Relaxed crystal structures

WMoTe4 (P-6m2), relaxed in r2SCAN:
{"group": "P-6m2", "cell": {"a": 3.562, "c": 14.758}, "sites": [["Mo", "1c", "1/3", "2/3", 0], ["W", "1f", "2/3", "1/3", 0.5], ["Te", "2i", "2/3", "1/3", 0.1213], ["Te", "2h", "1/3", "2/3", 0.3785]]}

Zr2Be2Te (P-6m2), relaxed in r2SCAN:
{"group": "P-6m2", "cell": {"a": 3.718, "c": 7.458}, "sites": [["Zr", "2g", 0, 0, 0.2713], ["Te", "1c", "1/3", "2/3", 0], ["Be", "1d", "1/3", "2/3", 0.5], ["Be", "1f", "2/3", "1/3", 0.5]]}

FeAsTe (P21/c), relaxed in PBEsol:
{"group": "P2_1/c", "cell": {"a": 6.142, "b": 6.036, "c": 6.185, "beta": 114.59}, "sites": [["Fe", "4e", 0.2847, 0.0083, 0.2931], ["As", "4e", 0.3567, 0.3488, 0.1624], ["Te", "4e", 0.1528, 0.6303, 0.3676]]}
